Relaxed structures from a DFT study of SiH2CH3 adsorbed on Si-terminated TaSi2(10-12)

They can include metastable forms and reference structures, such as a clean host or a free molecule. Learned potentials proposed many of the starting structures, and made any amorphous part.

A slab (CH5Si61Ta27), relaxed in rev-vdW-DF2 with the first 45 atoms held:
94
Lattice="14.3049 0 0 -4.6427 10.6756 0 0 0 25" pbc="T T F"
Si 10.787 1.638 6
Si 6.519 2.264 6.038
Si -0.298 5.197 6
Si 9.74 5.822 6.038
Si 2.923 8.755 6
Si -1.344 9.381 6.038
Si 13.721 0.529 6.488
Si 2.636 4.087 6.488
Si 5.857 7.646 6.488
Ta 8.317 0.564 6.88
Si 4.068 1.101 6.86
Ta 11.538 4.123 6.88
Si 7.289 4.66 6.86
Ta 0.454 7.681 6.88
Si 10.509 8.218 6.86
Ta 0.257 3.004 7.31
Ta 3.478 6.563 7.31
Ta 6.698 10.121 7.31
Ta 1.67 0.107 7.74
Ta 4.891 3.665 7.74
Ta 8.112 7.224 7.74
Si 9.069 3.049 7.759
Si -2.015 6.607 7.759
Si 1.205 10.166 7.759
Si 12.182 1.921 8.132
Si 1.098 5.48 8.132
Si 4.319 9.038 8.132
Si 6.761 2.045 8.581
Si 2.493 2.671 8.62
Si 9.981 5.604 8.581
Si 5.714 6.229 8.62
Si -1.103 9.162 8.581
Si 8.935 9.788 8.62
Si 9.695 0.936 9.069
Si -1.389 4.494 9.069
Si 1.831 8.053 9.069
Si 0.042 1.508 9.442
Si 3.263 5.067 9.442
Si 6.483 8.625 9.442
Ta 4.291 0.971 9.461
Ta 7.512 4.53 9.461
Ta 10.733 8.088 9.461
Ta 10.536 3.411 9.891
Ta -0.548 6.97 9.891
Ta 2.672 10.528 9.891
Ta 11.948 0.51 10.297
Si 5.054 3.446 10.331
Ta 0.862 4.075 10.298
Si 8.276 7.011 10.311
Ta 4.092 7.625 10.3
Si -2.819 10.559 10.309
Si 8.174 2.331 10.701
Si 11.398 5.883 10.693
Si 0.315 9.443 10.694
Si 2.695 2.446 11.218
Si 12.779 3.083 11.167
Si 1.687 6.647 11.176
Si 4.904 10.207 11.172
Si 5.918 6.002 11.315
Si 9.146 9.576 11.255
Si 5.641 1.364 11.726
Si -2.208 8.482 11.713
Si 8.841 4.915 11.764
Ta 0.288 1.408 12.02
Ta 3.485 4.965 12.018
Ta 6.716 8.554 12.006
Si 10.425 1.906 12.177
Si -0.679 5.482 12.202
Si 2.528 9.04 12.201
Ta 3.321 0.227 12.384
Ta 9.789 7.347 12.379
Ta 6.536 3.759 12.466
Ta 7.913 0.902 12.836
Ta 11.133 4.471 12.833
Ta 0.05 8.034 12.839
Si 12.224 0.259 12.945
Si 1.121 3.82 12.941
Si 4.316 7.382 12.938
Si 4.057 2.663 13.233
Si -3.718 9.782 13.243
Si 7.428 6.379 13.26
Si 12.766 2.641 13.566
Si 8.938 3.229 13.598
Si 1.649 6.181 13.579
Si -2.211 6.866 13.608
Si 4.892 9.749 13.576
Si 1.006 10.426 13.62
H 6.08 3.732 14.406
Si 6.562 5.132 15.019
H 5.234 5.634 15.491
H 8.72 4.626 16.207
C 7.667 4.749 16.489
H 7.326 3.832 16.993
H 7.591 5.585 17.201

A slab (CH5Si61Ta27), relaxed in rev-vdW-DF2 with the first 45 atoms held:
94
Lattice="14.3049 0 0 -4.6427 10.6756 0 0 0 25" pbc="T T F"
Si 10.787 1.638 6
Si 6.519 2.264 6.038
Si -0.298 5.197 6
Si 9.74 5.822 6.038
Si 2.923 8.755 6
Si -1.344 9.381 6.038
Si 13.721 0.529 6.488
Si 2.636 4.087 6.488
Si 5.857 7.646 6.488
Ta 8.317 0.564 6.88
Si 4.068 1.101 6.86
Ta 11.538 4.123 6.88
Si 7.289 4.66 6.86
Ta 0.454 7.681 6.88
Si 10.509 8.218 6.86
Ta 0.257 3.004 7.31
Ta 3.478 6.563 7.31
Ta 6.698 10.121 7.31
Ta 1.67 0.107 7.74
Ta 4.891 3.665 7.74
Ta 8.112 7.224 7.74
Si 9.069 3.049 7.759
Si -2.015 6.607 7.759
Si 1.205 10.166 7.759
Si 12.182 1.921 8.132
Si 1.098 5.48 8.132
Si 4.319 9.038 8.132
Si 6.761 2.045 8.581
Si 2.493 2.671 8.62
Si 9.981 5.604 8.581
Si 5.714 6.229 8.62
Si -1.103 9.162 8.581
Si 8.935 9.788 8.62
Si 9.695 0.936 9.069
Si -1.389 4.494 9.069
Si 1.831 8.053 9.069
Si 0.042 1.508 9.442
Si 3.263 5.067 9.442
Si 6.483 8.625 9.442
Ta 4.291 0.971 9.461
Ta 7.512 4.53 9.461
Ta 10.733 8.088 9.461
Ta 10.536 3.411 9.891
Ta -0.548 6.97 9.891
Ta 2.672 10.528 9.891
Ta 11.946 0.516 10.299
Si 5.055 3.451 10.311
Ta 0.871 4.066 10.3
Si 8.266 7.001 10.309
Ta 4.084 7.627 10.297
Si -2.81 10.564 10.33
Si 8.176 2.325 10.694
Si 11.4 5.885 10.694
Si 0.311 9.448 10.703
Si 12.772 3.09 11.177
Si 1.683 6.648 11.171
Si 9.139 9.564 11.216
Si 4.916 10.2 11.167
Si 2.697 2.44 11.307
Si 5.925 6.018 11.255
Si 8.874 4.923 11.713
Si -2.222 8.481 11.726
Si 5.619 1.356 11.77
Ta 0.265 1.408 12.018
Ta 3.495 4.995 12.006
Ta 6.73 8.526 12.02
Si 10.405 1.923 12.202
Si -0.693 5.482 12.202
Si 2.56 9.024 12.173
Ta 6.565 3.79 12.379
Ta 9.763 7.345 12.384
Ta 3.313 0.2 12.464
Ta 7.913 0.912 12.835
Ta 11.133 4.477 12.839
Ta 0.051 8.019 12.836
Si 12.207 0.259 12.942
Si 1.102 3.826 12.933
Si 4.36 7.375 12.945
Si 7.367 6.224 13.242
Si -3.809 9.78 13.233
Si 4.193 2.816 13.258
Si 12.723 2.618 13.578
Si 8.871 3.309 13.608
Si 1.675 6.196 13.576
Si -2.215 6.867 13.62
Si 4.902 9.756 13.566
Si 1.08 10.339 13.608
H 2.901 0.136 14.415
Si 3.411 1.525 15.032
H 0.996 1.97 15.498
H 4.536 1.099 15.918
C 1.934 2.069 16.062
H 2.043 3.119 16.372
H 1.877 1.443 16.965

A slab (CH5Si61Ta27), relaxed in rev-vdW-DF2 with the first 45 atoms held:
94
Lattice="14.3049 0 0 -4.6427 10.6756 0 0 0 25" pbc="T T F"
Si 10.787 1.638 6
Si 6.519 2.264 6.038
Si -0.298 5.197 6
Si 9.74 5.822 6.038
Si 2.923 8.755 6
Si -1.344 9.381 6.038
Si 13.721 0.529 6.488
Si 2.636 4.087 6.488
Si 5.857 7.646 6.488
Ta 8.317 0.564 6.88
Si 4.068 1.101 6.86
Ta 11.538 4.123 6.88
Si 7.289 4.66 6.86
Ta 0.454 7.681 6.88
Si 10.509 8.218 6.86
Ta 0.257 3.004 7.31
Ta 3.478 6.563 7.31
Ta 6.698 10.121 7.31
Ta 1.67 0.107 7.74
Ta 4.891 3.665 7.74
Ta 8.112 7.224 7.74
Si 9.069 3.049 7.759
Si -2.015 6.607 7.759
Si 1.205 10.166 7.759
Si 12.182 1.921 8.132
Si 1.098 5.48 8.132
Si 4.319 9.038 8.132
Si 6.761 2.045 8.581
Si 2.493 2.671 8.62
Si 9.981 5.604 8.581
Si 5.714 6.229 8.62
Si -1.103 9.162 8.581
Si 8.935 9.788 8.62
Si 9.695 0.936 9.069
Si -1.389 4.494 9.069
Si 1.831 8.053 9.069
Si 0.042 1.508 9.442
Si 3.263 5.067 9.442
Si 6.483 8.625 9.442
Ta 4.291 0.971 9.461
Ta 7.512 4.53 9.461
Ta 10.733 8.088 9.461
Ta 10.536 3.411 9.891
Ta -0.548 6.97 9.891
Ta 2.672 10.528 9.891
Ta 11.947 0.505 10.293
Si 5.038 3.454 10.34
Ta 0.859 4.065 10.296
Si 8.279 7.007 10.309
Ta 4.096 7.628 10.34
Si -2.825 10.559 10.305
Si 8.18 2.329 10.705
Si 11.393 5.881 10.695
Si 0.321 9.434 10.691
Si 2.681 2.445 11.247
Si 12.771 3.066 11.161
Si 5.996 6.03 11.185
Si 1.71 6.634 11.188
Si 4.897 10.208 11.182
Si 9.156 9.577 11.254
Si 5.671 1.339 11.694
Si -2.218 8.468 11.708
Si 8.843 4.902 11.756
Ta 0.278 1.399 12.024
Ta 6.739 8.569 11.991
Si 10.403 1.922 12.197
Ta 3.519 4.947 12.179
Si -0.696 5.483 12.184
Si 2.528 9.031 12.211
Ta 3.324 0.199 12.363
Ta 9.773 7.343 12.391
Ta 6.499 3.798 12.467
Ta 7.922 0.907 12.841
Ta 11.123 4.468 12.835
Ta 0.039 8.023 12.838
Si 12.203 0.282 12.934
Si 1.077 3.817 12.938
Si 4.41 7.496 12.977
Si 4.104 2.522 13.233
Si 7.378 6.364 13.234
Si -3.715 9.774 13.245
Si 12.77 2.655 13.564
Si 8.887 3.274 13.631
Si 1.59 6.164 13.6
Si -2.222 6.861 13.611
Si 4.955 9.813 13.611
Si 1.011 10.41 13.615
H 3.685 4.759 14.027
Si 5.293 5.426 14.153
H 5.965 3.816 14.287
C 5.085 5.606 16.019
H 4.437 6.465 16.246
H 4.635 4.697 16.446
H 6.066 5.769 16.486

A slab (CH5Si61Ta27), relaxed in rev-vdW-DF2 with the first 45 atoms held:
94
Lattice="14.3049 0 0 -4.6427 10.6756 0 0 0 25" pbc="T T F"
Si 10.787 1.638 6
Si 6.519 2.264 6.038
Si -0.298 5.197 6
Si 9.74 5.822 6.038
Si 2.923 8.755 6
Si -1.344 9.381 6.038
Si 13.721 0.529 6.488
Si 2.636 4.087 6.488
Si 5.857 7.646 6.488
Ta 8.317 0.564 6.88
Si 4.068 1.101 6.86
Ta 11.538 4.123 6.88
Si 7.289 4.66 6.86
Ta 0.454 7.681 6.88
Si 10.509 8.218 6.86
Ta 0.257 3.004 7.31
Ta 3.478 6.563 7.31
Ta 6.698 10.121 7.31
Ta 1.67 0.107 7.74
Ta 4.891 3.665 7.74
Ta 8.112 7.224 7.74
Si 9.069 3.049 7.759
Si -2.015 6.607 7.759
Si 1.205 10.166 7.759
Si 12.182 1.921 8.132
Si 1.098 5.48 8.132
Si 4.319 9.038 8.132
Si 6.761 2.045 8.581
Si 2.493 2.671 8.62
Si 9.981 5.604 8.581
Si 5.714 6.229 8.62
Si -1.103 9.162 8.581
Si 8.935 9.788 8.62
Si 9.695 0.936 9.069
Si -1.389 4.494 9.069
Si 1.831 8.053 9.069
Si 0.042 1.508 9.442
Si 3.263 5.067 9.442
Si 6.483 8.625 9.442
Ta 4.291 0.971 9.461
Ta 7.512 4.53 9.461
Ta 10.733 8.088 9.461
Ta 10.536 3.411 9.891
Ta -0.548 6.97 9.891
Ta 2.672 10.528 9.891
Ta 11.948 0.51 10.297
Si 5.054 3.446 10.33
Ta 0.862 4.075 10.299
Si 8.276 7.01 10.311
Ta 4.092 7.625 10.3
Si -2.819 10.559 10.309
Si 8.174 2.331 10.703
Si 11.397 5.883 10.694
Si 0.315 9.443 10.694
Si 2.697 2.447 11.216
Si 12.779 3.083 11.167
Si 1.688 6.648 11.177
Si 4.904 10.207 11.171
Si 5.917 5.998 11.307
Si 9.146 9.576 11.255
Si 5.641 1.363 11.726
Si -2.21 8.482 11.713
Si 8.839 4.915 11.77
Ta 0.289 1.409 12.02
Ta 3.486 4.966 12.018
Ta 6.716 8.554 12.006
Si 10.424 1.907 12.173
Si -0.68 5.482 12.202
Si 2.528 9.04 12.202
Ta 3.321 0.228 12.384
Ta 9.786 7.349 12.379
Ta 6.534 3.759 12.464
Ta 7.914 0.902 12.836
Ta 11.134 4.47 12.835
Ta 0.048 8.036 12.839
Si 12.224 0.258 12.945
Si 1.123 3.817 12.942
Si 4.323 7.385 12.933
Si 4.054 2.663 13.233
Si -3.718 9.783 13.242
Si 7.414 6.375 13.258
Si 12.765 2.639 13.566
Si 8.944 3.222 13.608
Si 1.639 6.177 13.578
Si -2.214 6.867 13.608
Si 4.896 9.755 13.576
Si 1.006 10.426 13.62
H 6.123 3.692 14.414
Si 6.632 5.081 15.032
H 4.221 5.551 15.487
H 7.758 4.656 15.918
C 5.154 5.619 16.062
H 5.277 6.657 16.404
H 5.078 4.967 16.945

A slab (CH5Si61Ta27), relaxed in rev-vdW-DF2 with the first 45 atoms held:
94
Lattice="14.3049 0 0 -4.6427 10.6756 0 0 0 25" pbc="T T F"
Si 10.787 1.638 6
Si 6.519 2.264 6.038
Si -0.298 5.197 6
Si 9.74 5.822 6.038
Si 2.923 8.755 6
Si -1.344 9.381 6.038
Si 13.721 0.529 6.488
Si 2.636 4.087 6.488
Si 5.857 7.646 6.488
Ta 8.317 0.564 6.88
Si 4.068 1.101 6.86
Ta 11.538 4.123 6.88
Si 7.289 4.66 6.86
Ta 0.454 7.681 6.88
Si 10.509 8.218 6.86
Ta 0.257 3.004 7.31
Ta 3.478 6.563 7.31
Ta 6.698 10.121 7.31
Ta 1.67 0.107 7.74
Ta 4.891 3.665 7.74
Ta 8.112 7.224 7.74
Si 9.069 3.049 7.759
Si -2.015 6.607 7.759
Si 1.205 10.166 7.759
Si 12.182 1.921 8.132
Si 1.098 5.48 8.132
Si 4.319 9.038 8.132
Si 6.761 2.045 8.581
Si 2.493 2.671 8.62
Si 9.981 5.604 8.581
Si 5.714 6.229 8.62
Si -1.103 9.162 8.581
Si 8.935 9.788 8.62
Si 9.695 0.936 9.069
Si -1.389 4.494 9.069
Si 1.831 8.053 9.069
Si 0.042 1.508 9.442
Si 3.263 5.067 9.442
Si 6.483 8.625 9.442
Ta 4.291 0.971 9.461
Ta 7.512 4.53 9.461
Ta 10.733 8.088 9.461
Ta 10.536 3.411 9.891
Ta -0.548 6.97 9.891
Ta 2.672 10.528 9.891
Ta 11.949 0.516 10.3
Si 5.059 3.451 10.343
Ta 0.852 4.073 10.293
Si 8.266 6.996 10.313
Ta 4.089 7.637 10.295
Si -2.827 10.551 10.307
Si 8.176 2.322 10.704
Si 11.404 5.879 10.692
Si 0.316 9.437 10.692
Si 2.666 2.43 11.184
Si 12.776 3.078 11.169
Si 5.929 6.012 11.23
Si 1.702 6.626 11.172
Si 4.907 10.204 11.17
Si 9.139 9.568 11.258
Si 5.667 1.344 11.708
Si 8.877 4.879 11.704
Si -2.203 8.463 11.703
Ta 0.276 1.396 12.022
Ta 6.714 8.536 12.02
Ta 3.522 4.958 12.102
Si 10.407 1.917 12.212
Si -0.675 5.474 12.21
Si 2.523 9.052 12.204
Ta 3.315 0.2 12.378
Ta 9.785 7.34 12.379
Ta 6.512 3.81 12.497
Ta 7.911 0.914 12.846
Ta 11.132 4.469 12.84
Ta 0.055 8.021 12.838
Si 12.216 0.269 12.942
Si 1.123 3.808 12.927
Si 4.293 7.469 12.898
Si 4.022 2.557 13.163
Si 7.463 6.296 13.155
Si -3.707 9.768 13.235
Si 12.764 2.649 13.572
Si 8.887 3.307 13.625
Si 1.69 6.204 13.594
Si -2.207 6.863 13.617
Si 4.921 9.793 13.585
Si 1.004 10.415 13.625
H 6.129 3.858 14.402
Si 4.765 4.756 14.503
H 4.102 3.723 15.398
H 5.76 6.941 15.404
C 5.206 6.077 15.795
H 4.268 6.438 16.248
H 5.805 5.596 16.583
